Relaxed structures: amorphous Sr45Al40.5Y8Si6.5 oxide

A learned potential made each cell by melting and quenching, and set its density. DFT then relaxed only the atoms.

A cell of the glass (Al15O47Si2Sr16Y3), relaxed in r2SCAN:
83
Lattice="10.788 0 0 0 10.788 0 0 0 10.788" pbc="T T T"
Sr 10.211 4.293 0.183
Sr 8.412 8.346 0.24
O 1.914 4.68 0.306
O 9.445 2.037 0.445
Al 2.407 3.018 0.431
Al 2.683 6.222 0.595
O 7.226 6.044 0.747
O 4.027 2.607 0.827
O 4.412 6.124 0.841
O 0.407 9.063 0.784
Sr 6.016 3.653 1.242
O 1.555 1.948 1.608
Y 3.628 0.602 1.774
O 5.739 0.1 1.918
O 2.013 6.998 1.98
Al 1.348 8.607 2.178
O 8.938 4.743 2.328
Si 7.814 5.958 2.307
O 2.76 9.561 2.504
O 8.474 7.4 2.647
Sr 9.349 2.046 2.824
Sr 4.456 7.354 2.972
Si 6.619 0.596 3.197
O 6.862 2.218 3.174
O 6.513 5.576 3.202
O 8.097 10.686 3.164
Sr 0.268 5.938 3.276
Al 1.783 2.323 3.379
O 1.992 4.03 3.522
O 0.298 8.568 3.566
O 3.177 1.334 3.902
O 0.429 1.655 4.216
Y 9.025 9.02 4.234
O 5.872 0.258 4.642
O 3.231 6.18 4.729
Sr 1.685 10.226 4.72
Sr 6.687 3.96 4.919
Al 2.891 4.483 4.972
O 4.884 8.339 5.145
O 4.355 3.575 5.384
O 10.267 6.204 5.377
Al 5.92 9.6 5.728
O 7.481 8.833 5.818
Al 3.594 7.405 5.914
O 10.113 10.158 5.853
Y 4.308 1.514 6.017
O 1.67 4.216 6.264
O 2.35 8.553 6.253
O 9.624 3.673 6.419
Al 0.055 4.956 6.413
Sr 0.263 1.684 6.602
Sr 0.157 8.04 6.77
O 2.575 0.887 7.221
O 6.916 3.507 7.326
O 5.467 10.368 7.26
O 4.103 6.783 7.45
Sr 6.499 6.935 7.583
Sr 8.535 10.035 7.655
Al 8.609 3.424 7.81
O 0.3 5.796 7.965
O 4.436 2.496 8.275
O 8.73 7.6 8.283
O 9.114 1.816 8.399
Sr 2.742 5.032 8.418
Sr 3.162 9.001 8.442
Al 3.085 1.493 8.831
Al 5.898 3.355 8.77
Al 9.617 6.232 8.836
O 0.6 9.212 8.899
O 8.827 4.678 9.016
O 5.603 4.964 9.44
O 1.837 2.475 9.599
O 6.759 2.313 9.949
O 6.015 7.957 9.856
Sr 5.773 10.547 9.866
O 3.353 0.204 10.044
Al 8.345 1.523 9.999
O 2.273 7.226 9.998
O 8.176 10.57 10.039
Al 0.7 8.017 10.168
Sr 0.463 0.427 10.446
O 10.244 6.757 10.41
Al 5.754 6.362 10.535

A cell of the glass (Al14O46Si3Sr16Y2), relaxed in r2SCAN:
81
Lattice="10.7178 0 0 0 10.7178 0 0 0 10.7178" pbc="T T T"
Si 6.749 4.04 0.144
O 5.107 4.071 0.469
O 7.32 5.449 0.775
O 7.365 2.779 0.987
O 3.641 6.475 1.035
O 1.114 4.656 1.117
Sr 1.042 7.069 1.121
O 10.26 1.652 1.25
Al 6.713 1.135 1.256
O 5.406 8.752 1.32
Sr 1.552 0.025 1.376
Sr 7.958 8.33 1.369
O 7.97 0.095 1.995
O 2.528 2.119 2.139
Al 3.997 7.904 2.063
O 5.308 1.071 2.304
Sr 9.313 4.221 2.264
Al 1.913 3.758 2.43
O 2.414 8.61 2.438
Al 9.421 0.921 2.622
O 9.828 6.94 2.599
Sr 5.545 5.3 2.888
O 3.302 4.341 3.394
O 10.688 0.021 3.553
O 0.602 3.912 3.584
O 4.667 7.5 3.698
O 8.936 2.181 3.771
Y 4.279 2.283 3.751
Sr 5.928 9.893 3.89
O 6.181 3.314 3.971
O 8.092 8.462 3.954
Si 9.159 7.241 4.076
O 8.37 5.822 4.44
Sr 1.846 9.186 4.704
O 3.683 0.209 4.849
Al 7.472 2.43 4.751
Sr 1.356 5.774 4.775
Sr 0.765 2.038 4.891
O 10.357 7.64 5.156
O 7.008 0.873 5.373
Al 4.761 7.212 5.487
Sr 8.972 10.187 5.598
O 5.802 5.808 5.844
Al 7.5 5.274 5.917
O 3.429 2.39 6.149
O 7.884 3.512 6.143
O 3.094 7.047 6.128
O 5.474 8.654 6.165
Si 3.544 0.783 6.389
O 0.773 4.734 6.805
O 2.098 0.136 6.914
O 10.401 1.703 6.988
Sr 3.349 4.66 7.295
O 8.461 5.814 7.32
O 4.761 0.371 7.416
Y 9.756 3.802 7.512
Al 5.845 9.626 7.534
O 7.55 10.016 7.702
Sr 10.321 7.215 7.802
O 10.368 9.742 7.845
Al 0.632 0.522 7.93
Sr 6.956 1.749 8.06
Sr 3.16 8.05 8.672
Al 8.871 9.926 8.892
O 4.45 6.053 9.018
Sr 6.834 6.58 8.997
O 5.44 8.826 9.061
O 6.989 3.908 9.273
O 8.942 0.889 9.469
O 1.077 6.294 9.535
O 0.997 0.997 9.599
O 10.461 3.52 9.642
O 2.787 4.049 9.771
O 8.784 8.425 9.794
Al 1.125 4.588 10.063
Al 10.247 1.805 10.224
O 5.961 0.547 10.455
Al 3.957 5.259 10.477
O 3.329 9.989 10.506
Sr 3.734 1.866 10.642
Al 5.052 9.727 10.563

A cell of the glass (Al15O47Si2Sr16Y3), relaxed in r2SCAN:
83
Lattice="10.788 0 0 0 10.788 0 0 0 10.788" pbc="T T T"
Al 6.365 3.123 0.146
O 7.275 9.421 0.45
O 1.516 0.514 0.461
O 4.041 8.533 0.454
O 5.64 4.665 0.6
Sr 1.678 8.014 0.791
Sr 9.953 2.539 1.18
O 1.465 4.088 1.165
Al 8.708 10.11 1.272
O 6.066 1.921 1.468
Sr 5.7 6.975 1.632
Al 9.311 7.1 1.575
Sr 4.811 10.438 1.734
Si 1.812 0.629 2.086
O 9.574 8.799 2.059
Sr 4 3.818 2.235
O 0.036 6.441 2.171
O 3.181 1.482 2.313
O 8.005 6.183 2.293
O 8.434 0.571 2.465
Al 1.333 5.294 2.507
O 2.883 6.155 2.49
O 2.111 9.927 2.722
O 0.556 1.278 2.914
Al 7.136 1.664 2.854
O 7.99 3.209 3.166
Al 7.604 4.94 3.434
O 5.582 8.909 3.38
O 5.851 5.174 3.755
O 0.924 4.619 4.118
Sr 10.64 9.91 4.065
O 6.177 0.875 4.162
Sr 3.316 7.967 4.231
Sr 10.139 2.889 4.73
Al 6.151 9.922 4.69
Sr 3.133 1.371 4.874
O 4.134 3.587 4.949
O 8.475 5.278 4.909
Sr 10.481 6.603 4.9
Si 5.044 4.913 5.173
O 1.26 8.306 5.374
O 4.187 6.152 5.722
O 7.57 9.517 5.678
O 4.802 9.669 5.877
O 1.111 1.963 6.128
Sr 6.325 2.124 6.408
O 6.174 4.603 6.368
Sr 2.09 4.439 6.526
Al 7.952 4.907 6.527
O 10.175 10.424 6.521
O 8.779 3.417 6.86
Sr 6.227 7.704 7.026
Al 0.807 0.525 7.1
O 4.216 1.369 7.064
Al 8.509 10.127 7.072
O 0.46 6.195 7.181
O 2.274 10.311 7.207
Al 4.046 10.438 7.265
Y 1.614 8.084 7.649
O 7.953 0.895 7.684
O 8.1 6.138 7.705
O 3.643 7.561 8.335
O 8.028 9.061 8.416
O 0.445 1.102 8.741
Y 9.346 2.403 8.662
O 4.731 10.059 8.862
Y 9.972 6.039 8.968
O 2.635 4.049 9.11
Sr 4.829 5.113 9.114
Sr 3.156 1.746 9.295
O 0.762 9.106 9.448
O 5.396 2.6 9.554
O 6.053 7.497 9.612
Al 4.508 8.437 9.582
Sr 6.767 0.48 9.659
O 10.544 3.984 9.675
Al 7.644 8.235 9.919
O 1.114 6.302 10.017
Al 0.332 10.666 10.033
Al 1.376 4.594 10.226
O 8.011 2.756 10.374
O 8.886 7.183 10.614
O 9.565 0.214 10.77

A cell of the glass (Al13O43Si2Sr15Y3), relaxed in r2SCAN:
76
Lattice="10.5073 0 0 0 10.5073 0 0 0 10.5073" pbc="T T T"
O 5.291 9.149 0.107
O 9.238 0.098 0.223
Si 9.791 3.999 0.241
Sr 6.829 0.771 0.319
Sr 2.798 6.118 0.418
Sr 9.624 7.434 0.43
Sr 2.831 9.657 0.65
O 8.773 5.074 0.912
O 5.401 6.137 0.978
Al 5.802 7.853 1.154
O 10.413 2.973 1.296
O 1.383 7.884 1.425
O 7.547 8 1.585
O 2.973 2.86 1.806
O 6.514 2.793 2.199
Sr 9.846 0.963 2.464
Sr 4.588 4.361 2.679
Sr 7.415 5.612 2.787
O 2.054 0.375 2.874
O 5.404 8.329 2.869
O 2.755 6.033 3.002
Sr 0.951 4.181 3.106
Al 1.501 7.265 3.061
Al 7.115 8.838 3.115
O 7.296 0.089 3.168
Al 3.021 1.829 3.213
Al 6.459 1.672 3.536
O 10.457 6.583 3.51
O 4.666 1.352 3.941
O 7.985 7.912 4.336
O 2.119 8.342 4.328
Al 1.606 10.015 4.335
O 10.064 2.739 4.381
O 5.41 5.651 4.521
O 2.43 2.826 4.562
Y 4.308 7.515 4.603
Al 9.325 6.834 4.813
O 7.347 2.262 4.931
O 8.552 5.169 4.925
O 10.489 10.357 4.854
Al 8.666 3.389 5.199
Al 4.265 0.505 5.543
O 5.047 9.459 5.611
O 2.5 0.208 5.702
Sr 8.109 10.257 5.915
Y 0.812 1.898 6.025
Sr 3.745 3.97 6.409
O 9.874 7.277 6.406
Sr 6.765 5.928 6.562
O 4.618 1.543 6.891
O 9.266 3.305 6.869
O 4.427 6.9 6.913
Sr 1.365 8.716 7.124
O 1.889 6.245 7.206
O 7.427 8.406 7.443
O 1.563 3.306 7.482
O 6.064 3.915 7.576
O 9.966 0.862 7.834
Y 0.126 4.977 7.84
Al 8.939 7.708 7.88
Al 5.783 2.236 7.998
Si 3.285 6.506 8.024
O 7.286 1.298 8.087
Al 8.81 2.163 8.149
Sr 5.263 9.078 8.091
O 8.766 6.145 8.63
O 10.086 8.718 8.789
O 3.662 5.179 8.872
O 3.056 7.819 8.982
Al 10.317 10.44 9.369
O 1.524 0.273 9.6
O 5.17 2.227 9.65
O 8.936 3.205 9.569
Sr 2.569 2.575 9.737
Sr 6.561 4.516 9.904
O 0.565 4.825 10.049

A cell of the glass (Al15O47Si2Sr16Y3), relaxed in r2SCAN:
83
Lattice="10.788 0 0 0 10.788 0 0 0 10.788" pbc="T T T"
O 8.46 6.425 0.384
O 4.857 5.478 0.733
O 0.119 0.942 0.753
Sr 2.743 2.141 0.879
Sr 8.331 1.466 1.001
O 5.531 1.391 1.205
O 9.32 3.77 1.228
Sr 2.125 6.176 1.214
O 2.847 8.432 1.533
O 10.104 9.103 1.637
Sr 4.981 9.633 1.586
Al 9.103 5.459 1.652
Al 0.089 10.557 2.107
O 10.696 5.915 2.304
Y 5.797 5.409 2.71
O 6.065 7.825 2.798
Al 5.43 1.994 2.903
O 1.62 10.374 3.038
O 1.901 2.568 3.126
O 4.515 3.547 3.109
O 8.041 5.691 3.103
O 9.69 0.514 3.245
Sr 10.352 3.008 3.191
Al 2.279 8.727 3.177
Sr 8.715 8.33 3.322
O 7.074 2.328 3.374
O 4.646 0.731 3.83
O 2.232 5.323 3.807
Al 0.652 6.091 3.903
Al 2.922 3.738 3.96
O 1.068 7.797 4.123
O 3.866 8.744 4.088
Si 5.251 7.885 4.23
Y 2.431 0.968 4.638
O 4.999 6.329 4.594
O 10.264 5.063 4.823
Al 8.51 5.457 4.807
Al 9.646 0.468 5.011
Al 7.345 2.603 5.094
O 6.233 8.682 5.286
O 7.375 4.317 5.421
O 8.949 2.005 5.532
O 0.478 0.742 5.62
O 2.821 3.142 5.63
O 8.489 7.005 5.67
O 8.897 9.785 5.716
Y 5.33 10.766 5.932
O 6.263 1.91 6.291
O 3.284 0.058 6.461
Al 7.637 8.644 6.515
Sr 3.5 5.688 6.563
Sr 0.103 3.377 6.678
Sr 0.863 9.331 6.664
Al 9.052 6.517 7.36
O 6.741 9.887 7.499
O 10.599 7.284 7.605
O 2.384 7.624 7.732
O 1.387 5.144 7.828
Sr 6.756 3.857 7.886
O 9.035 4.872 7.88
O 7.883 7.638 8.034
Sr 3.264 1.864 8.094
Sr 8.634 0.741 8.186
Si 1.179 6.678 8.306
O 4.785 5.281 8.635
O 10.775 2.161 8.852
O 10.719 10.158 8.881
O 5.159 0.524 9.144
Al 6.228 9.921 9.23
O 7.327 2.338 9.72
Al 0.547 0.751 9.773
Sr 2.8 9.02 9.782
O 2.285 0.609 9.868
O 4.532 2.941 9.931
Sr 10.572 4.325 9.905
Sr 6.409 6.724 9.922
O 1.001 6.905 9.906
Al 4.079 4.604 10.132
O 5.221 8.741 10.056
Al 5.752 1.767 10.218
Sr 9.57 8.438 10.201
O 7.668 10.253 10.189
O 2.391 4.298 10.608

A cell of the glass (Al13O45Si3Sr15Y3), relaxed in r2SCAN:
79
Lattice="10.6406 0 0 0 10.6406 0 0 0 10.6406" pbc="T T T"
O 3.013 1.86 0.089
Sr 8.523 4.04 0.139
O 1.358 7.196 0.193
O 0.786 4.312 0.329
Al 5.601 5.913 0.681
Al 3.6 0.314 0.752
O 5.392 0.285 0.852
Al 9.875 0.844 1.019
Al 6.819 1.268 1.1
Sr 3.177 4.107 1.368
Y 2.794 8.121 1.39
O 8.234 0.24 1.532
O 0.318 10.195 1.479
O 8.83 8.044 1.602
O 6.543 4.849 1.735
O 4.337 6.652 1.688
O 9.975 2.373 1.849
Al 0.191 3.907 2.026
O 3.153 10.33 2.353
O 9.622 5.025 2.519
O 6.59 2.121 2.621
Al 8.646 9.471 2.562
Al 6.074 3.748 3.058
O 1.528 3.957 3.12
Sr 7.907 6.45 3.288
O 1.972 7.891 3.435
O 4.411 3.97 3.47
Y 1.205 9.958 3.475
Sr 5.415 10.4 3.709
O 7.429 9.018 3.774
O 9.63 10.112 3.917
Sr 8.666 2.028 4.107
Sr 3.934 6.373 4.213
Sr 0.516 6.052 4.257
O 7.084 4.226 4.433
Sr 2.772 2.936 5.006
O 9.375 7.407 5.11
O 4.87 8.412 5.211
Al 8.677 9.056 5.224
O 1.438 0.573 5.253
O 4.403 1.132 5.516
O 7.062 1.12 5.683
O 2.534 5.484 5.963
Al 6.665 4.465 6.1
O 0.008 4.441 6.244
O 5.939 6.134 6.28
Si 5.701 1.535 6.412
Si 5.815 7.843 6.403
Al 0.247 0.512 6.538
O 7.29 8.505 6.499
O 9.752 1.996 6.564
O 9.671 9.862 6.595
O 5.613 3.181 6.771
O 8.163 4.303 7.015
Sr 3.379 10.124 6.97
Si 9.606 3.542 7.137
Al 1.453 4.832 7.186
Sr 9.082 7.033 7.51
O 5.533 0.716 7.846
O 4.92 8.09 7.76
O 2.361 3.507 7.916
O 1.29 0.447 7.979
Sr 3.863 5.955 8.168
Sr 8.244 0.486 8.255
O 1.117 6.044 8.403
O 10.043 3.553 8.676
Sr 4.96 2.651 9.274
Y 1.176 2.283 9.35
O 8.515 8.859 9.407
Sr 5.803 9.207 9.686
Sr 0.52 9.384 9.764
O 10.086 1.003 9.959
O 9.408 6.259 9.984
O 4.756 4.927 10.127
Al 0.513 5.883 10.081
O 7.126 2.125 10.271
O 3.286 9.559 10.33
O 6.695 7.084 10.618
Al 8.406 7.59 10.622
